Relaxed structures from a DFT study of H at the Σ9 (114)[1-10] symmetric tilt grain boundary in fcc Ir

They can include metastable forms and reference structures, such as a clean host or a free molecule. Learned potentials proposed many of the starting structures, and made any amorphous part.

A slab (HIr200), relaxed in r2SCAN with the first 36 atoms held:
201
Lattice="10.8752 0 0 5.4376 11.5349 0 0 0 35.73" pbc="T T F"
Ir 2.04 4.224 15.573
Ir 4.759 4.224 15.573
Ir 7.477 4.224 15.573
Ir 10.196 4.224 15.573
Ir 6.118 8.422 16.151
Ir 8.837 8.422 16.151
Ir 11.555 8.422 16.151
Ir 14.274 8.422 16.151
Ir 2.04 1.862 16.715
Ir 4.759 1.862 16.715
Ir 7.477 1.862 16.715
Ir 10.196 1.862 16.715
Ir 4.759 6.303 17.214
Ir 7.477 6.303 17.214
Ir 10.196 6.303 17.214
Ir 12.915 6.303 17.214
Ir 4.759 9.906 17.844
Ir 7.477 9.906 17.844
Ir 10.196 9.906 17.844
Ir 12.915 9.906 17.844
Ir 3.399 4.138 17.882
Ir 6.118 4.138 17.882
Ir 8.837 4.138 17.882
Ir 11.555 4.138 17.882
Ir 0.68 0.536 18.513
Ir 3.399 0.536 18.513
Ir 6.118 0.536 18.513
Ir 8.837 0.536 18.513
Ir 6.118 7.629 19.012
Ir 8.837 7.629 19.012
Ir 11.555 7.629 19.012
Ir 14.274 7.629 19.012
Ir 2.04 2.655 19.575
Ir 4.759 2.655 19.575
Ir 7.477 2.655 19.575
Ir 10.196 2.655 19.575
H 2.04 2.122 5.325
Ir 3.397 1.836 6.458
Ir 6.125 1.841 6.496
Ir 8.831 1.841 6.496
Ir 11.56 1.836 6.458
Ir 7.479 11.025 7.024
Ir 10.198 11.049 7.017
Ir 12.917 11.045 7.019
Ir 15.635 11.049 7.017
Ir 2.04 4.04 7.623
Ir 4.759 4.009 7.609
Ir 7.478 4.009 7.606
Ir 10.197 4.009 7.609
Ir 6.118 8.865 7.996
Ir 8.838 8.864 7.997
Ir 11.557 8.864 7.997
Ir 14.275 8.864 7.997
Ir 2.04 1.546 8.641
Ir 4.753 1.55 8.661
Ir 7.477 1.547 8.662
Ir 10.201 1.55 8.661
Ir 3.402 6.062 8.777
Ir 6.119 6.056 8.781
Ir 8.839 6.056 8.781
Ir 11.556 6.062 8.778
Ir 7.478 10.552 9.522
Ir 10.201 10.556 9.519
Ir 12.916 10.556 9.521
Ir 15.631 10.556 9.519
Ir 3.399 3.502 9.857
Ir 6.118 3.505 9.856
Ir 8.837 3.505 9.856
Ir 11.556 3.502 9.857
Ir 4.758 7.958 10.164
Ir 7.477 7.956 10.16
Ir 10.195 7.958 10.163
Ir 12.915 7.957 10.165
Ir 0.682 0.906 10.867
Ir 3.399 0.906 10.867
Ir 6.124 0.896 10.885
Ir 8.832 0.896 10.886
Ir 4.757 5.461 11.094
Ir 7.477 5.461 11.094
Ir 10.197 5.461 11.094
Ir 12.915 5.46 11.095
Ir 6.119 9.917 11.724
Ir 8.836 9.917 11.724
Ir 11.554 9.91 11.723
Ir 14.276 9.91 11.723
Ir 2.04 2.855 12.109
Ir 4.76 2.855 12.108
Ir 7.478 2.858 12.107
Ir 10.196 2.855 12.108
Ir 6.118 7.39 12.467
Ir 8.837 7.39 12.467
Ir 11.556 7.388 12.469
Ir 14.275 7.388 12.469
Ir 2.04 0.291 13.163
Ir 4.756 0.29 13.165
Ir 7.478 0.29 13.162
Ir 10.2 0.29 13.165
Ir 3.399 4.799 13.34
Ir 6.117 4.8 13.339
Ir 8.837 4.8 13.339
Ir 11.555 4.799 13.34
Ir 4.759 9.324 14.006
Ir 7.478 9.324 14.005
Ir 10.196 9.324 14.006
Ir 12.915 9.324 14.007
Ir 3.399 2.227 14.402
Ir 6.117 2.227 14.402
Ir 8.838 2.227 14.402
Ir 11.556 2.227 14.402
Ir 4.759 6.699 14.642
Ir 7.477 6.699 14.641
Ir 10.195 6.699 14.642
Ir 12.915 6.699 14.641
Ir 6.116 11.208 15.567
Ir 8.837 11.208 15.566
Ir 11.555 11.211 15.562
Ir 14.273 11.211 15.562
Ir 4.758 5.439 20.16
Ir 7.477 5.44 20.16
Ir 10.195 5.439 20.16
Ir 12.914 5.44 20.161
Ir 6.117 9.987 20.154
Ir 8.836 9.987 20.154
Ir 11.555 9.987 20.154
Ir 14.274 9.986 20.154
Ir 0.68 0.93 21.085
Ir 3.399 0.93 21.085
Ir 6.118 0.93 21.085
Ir 8.837 0.93 21.085
Ir 4.759 7.993 21.326
Ir 7.478 7.993 21.326
Ir 10.197 7.993 21.326
Ir 12.915 7.992 21.326
Ir 3.4 3.554 21.722
Ir 6.118 3.554 21.722
Ir 8.837 3.554 21.722
Ir 11.556 3.554 21.722
Ir 7.477 10.566 22.386
Ir 10.196 10.566 22.387
Ir 12.915 10.566 22.387
Ir 15.634 10.566 22.387
Ir 3.4 6.055 22.56
Ir 6.119 6.055 22.56
Ir 8.838 6.055 22.56
Ir 11.556 6.055 22.56
Ir 2.04 1.621 23.258
Ir 4.759 1.621 23.258
Ir 7.478 1.621 23.258
Ir 10.197 1.621 23.258
Ir 6.119 8.621 23.618
Ir 8.837 8.621 23.618
Ir 11.556 8.621 23.618
Ir 14.275 8.621 23.618
Ir 2.04 4.145 24.004
Ir 4.759 4.145 24.004
Ir 7.478 4.145 24.004
Ir 10.197 4.145 24.004
Ir 6.118 11.227 24.632
Ir 8.837 11.227 24.632
Ir 11.555 11.227 24.632
Ir 14.274 11.227 24.632
Ir 4.76 6.668 24.853
Ir 7.478 6.668 24.853
Ir 10.197 6.668 24.853
Ir 12.916 6.668 24.853
Ir 3.399 2.189 25.564
Ir 6.118 2.188 25.564
Ir 8.837 2.188 25.564
Ir 11.556 2.189 25.564
Ir 4.759 9.273 25.868
Ir 7.478 9.273 25.868
Ir 10.197 9.273 25.868
Ir 12.916 9.273 25.868
Ir 3.401 4.786 26.21
Ir 6.119 4.786 26.21
Ir 8.838 4.786 26.21
Ir 11.557 4.786 26.21
Ir 2.042 0.29 26.946
Ir 4.761 0.29 26.946
Ir 7.479 0.29 26.946
Ir 10.198 0.29 26.946
Ir 6.119 7.313 27.064
Ir 8.837 7.313 27.064
Ir 11.556 7.313 27.064
Ir 14.275 7.313 27.064
Ir 2.041 3.092 27.729
Ir 4.76 3.092 27.73
Ir 7.479 3.092 27.73
Ir 10.197 3.092 27.73
Ir 6.119 9.776 28.119
Ir 8.838 9.776 28.119
Ir 11.557 9.776 28.119
Ir 14.276 9.776 28.119
Ir 3.401 5.277 28.711
Ir 6.12 5.277 28.711
Ir 8.839 5.277 28.711
Ir 11.558 5.277 28.711
Ir 4.76 7.607 29.228
Ir 7.479 7.607 29.228
Ir 10.198 7.607 29.228
Ir 12.916 7.607 29.228

A slab (HIr200), relaxed in r2SCAN with the first 36 atoms held:
201
Lattice="10.8752 0 0 5.4376 11.5349 0 0 0 35.73" pbc="T T F"
Ir 2.04 4.224 15.573
Ir 4.759 4.224 15.573
Ir 7.477 4.224 15.573
Ir 10.196 4.224 15.573
Ir 6.118 8.422 16.151
Ir 8.837 8.422 16.151
Ir 11.555 8.422 16.151
Ir 14.274 8.422 16.151
Ir 2.04 1.862 16.715
Ir 4.759 1.862 16.715
Ir 7.477 1.862 16.715
Ir 10.196 1.862 16.715
Ir 4.759 6.303 17.214
Ir 7.477 6.303 17.214
Ir 10.196 6.303 17.214
Ir 12.915 6.303 17.214
Ir 4.759 9.906 17.844
Ir 7.477 9.906 17.844
Ir 10.196 9.906 17.844
Ir 12.915 9.906 17.844
Ir 3.399 4.138 17.882
Ir 6.118 4.138 17.882
Ir 8.837 4.138 17.882
Ir 11.555 4.138 17.882
Ir 0.68 0.536 18.513
Ir 3.399 0.536 18.513
Ir 6.118 0.536 18.513
Ir 8.837 0.536 18.513
Ir 6.118 7.629 19.012
Ir 8.837 7.629 19.012
Ir 11.555 7.629 19.012
Ir 14.274 7.629 19.012
Ir 2.04 2.655 19.575
Ir 4.759 2.655 19.575
Ir 7.477 2.655 19.575
Ir 10.196 2.655 19.575
Ir 3.4 1.839 6.5
Ir 8.839 1.84 6.5
Ir 6.119 1.85 6.502
Ir 11.557 1.851 6.5
H 11.554 8.194 6.506
Ir 7.478 11.052 7.013
Ir 10.201 11.065 7.01
Ir 12.914 11.065 7.01
Ir 15.636 11.051 7.013
Ir 2.042 4.011 7.61
Ir 4.761 4.014 7.608
Ir 7.478 4.013 7.608
Ir 10.198 4.012 7.61
Ir 11.557 8.795 7.975
Ir 6.119 8.864 8
Ir 8.821 8.862 8
Ir 14.292 8.862 8
Ir 2.04 1.548 8.665
Ir 4.758 1.544 8.666
Ir 7.479 1.544 8.666
Ir 10.197 1.548 8.665
Ir 3.407 6.056 8.781
Ir 6.12 6.059 8.783
Ir 8.834 6.056 8.782
Ir 11.558 6.064 8.776
Ir 7.489 10.555 9.512
Ir 10.204 10.556 9.511
Ir 12.91 10.556 9.511
Ir 15.626 10.555 9.512
Ir 3.401 3.508 9.858
Ir 6.119 3.506 9.858
Ir 8.836 3.508 9.858
Ir 11.557 3.507 9.859
Ir 4.756 7.959 10.166
Ir 7.48 7.958 10.166
Ir 10.195 7.961 10.159
Ir 12.917 7.961 10.158
Ir 0.681 0.899 10.873
Ir 3.395 0.907 10.88
Ir 6.119 0.9 10.875
Ir 8.844 0.907 10.88
Ir 4.76 5.461 11.097
Ir 7.477 5.461 11.097
Ir 10.198 5.463 11.093
Ir 12.914 5.463 11.093
Ir 6.119 9.915 11.718
Ir 8.84 9.914 11.719
Ir 11.556 9.915 11.72
Ir 14.272 9.915 11.719
Ir 2.043 2.855 12.109
Ir 4.76 2.856 12.109
Ir 7.477 2.856 12.109
Ir 10.194 2.855 12.108
Ir 6.119 7.391 12.469
Ir 8.837 7.391 12.47
Ir 11.557 7.391 12.471
Ir 14.276 7.391 12.47
Ir 2.04 0.289 13.168
Ir 4.759 0.289 13.167
Ir 7.479 0.289 13.167
Ir 10.198 0.289 13.168
Ir 3.398 4.801 13.339
Ir 6.118 4.803 13.34
Ir 8.838 4.801 13.339
Ir 11.556 4.798 13.337
Ir 4.759 9.324 14.003
Ir 7.478 9.324 14.003
Ir 10.197 9.323 14.004
Ir 12.915 9.322 14.004
Ir 3.4 2.227 14.402
Ir 6.119 2.228 14.401
Ir 8.837 2.227 14.402
Ir 11.556 2.229 14.401
Ir 4.758 6.699 14.642
Ir 7.478 6.699 14.642
Ir 10.197 6.699 14.642
Ir 12.915 6.699 14.643
Ir 6.117 11.211 15.569
Ir 8.835 11.206 15.567
Ir 11.555 11.207 15.565
Ir 14.274 11.206 15.567
Ir 4.758 5.439 20.16
Ir 7.476 5.439 20.16
Ir 10.195 5.439 20.161
Ir 12.914 5.439 20.161
Ir 6.117 9.986 20.154
Ir 8.836 9.987 20.154
Ir 11.555 9.987 20.154
Ir 14.274 9.987 20.154
Ir 0.68 0.93 21.085
Ir 3.399 0.93 21.085
Ir 6.118 0.93 21.085
Ir 8.837 0.93 21.085
Ir 4.759 7.992 21.326
Ir 7.478 7.992 21.326
Ir 10.196 7.992 21.326
Ir 12.915 7.993 21.326
Ir 3.4 3.554 21.722
Ir 6.118 3.554 21.722
Ir 8.837 3.554 21.722
Ir 11.556 3.554 21.722
Ir 7.477 10.566 22.387
Ir 10.196 10.566 22.387
Ir 12.915 10.566 22.387
Ir 15.633 10.566 22.387
Ir 3.4 6.055 22.56
Ir 6.119 6.055 22.56
Ir 8.837 6.055 22.56
Ir 11.556 6.055 22.56
Ir 2.04 1.621 23.258
Ir 4.759 1.621 23.258
Ir 7.478 1.621 23.258
Ir 10.197 1.621 23.258
Ir 6.119 8.621 23.618
Ir 8.837 8.621 23.618
Ir 11.556 8.621 23.618
Ir 14.275 8.621 23.618
Ir 2.04 4.145 24.004
Ir 4.759 4.145 24.004
Ir 7.478 4.145 24.004
Ir 10.197 4.145 24.004
Ir 6.118 11.227 24.632
Ir 8.837 11.227 24.632
Ir 11.555 11.227 24.632
Ir 14.274 11.227 24.632
Ir 4.759 6.668 24.853
Ir 7.478 6.668 24.853
Ir 10.197 6.668 24.853
Ir 12.916 6.668 24.853
Ir 3.399 2.189 25.564
Ir 6.118 2.188 25.564
Ir 8.837 2.188 25.564
Ir 11.555 2.188 25.564
Ir 4.759 9.273 25.868
Ir 7.478 9.273 25.868
Ir 10.197 9.273 25.868
Ir 12.915 9.273 25.868
Ir 3.4 4.786 26.21
Ir 6.119 4.786 26.21
Ir 8.838 4.786 26.21
Ir 11.557 4.786 26.21
Ir 2.042 0.29 26.946
Ir 4.761 0.29 26.946
Ir 7.479 0.29 26.947
Ir 10.198 0.29 26.947
Ir 6.118 7.313 27.065
Ir 8.837 7.313 27.065
Ir 11.556 7.313 27.065
Ir 14.275 7.313 27.065
Ir 2.041 3.092 27.73
Ir 4.76 3.092 27.73
Ir 7.478 3.092 27.73
Ir 10.197 3.092 27.73
Ir 6.119 9.776 28.119
Ir 8.838 9.776 28.119
Ir 11.557 9.776 28.119
Ir 14.276 9.776 28.119
Ir 3.401 5.277 28.711
Ir 6.12 5.277 28.711
Ir 8.839 5.277 28.711
Ir 11.557 5.277 28.711
Ir 4.76 7.607 29.228
Ir 7.479 7.607 29.228
Ir 10.197 7.607 29.228
Ir 12.916 7.607 29.228
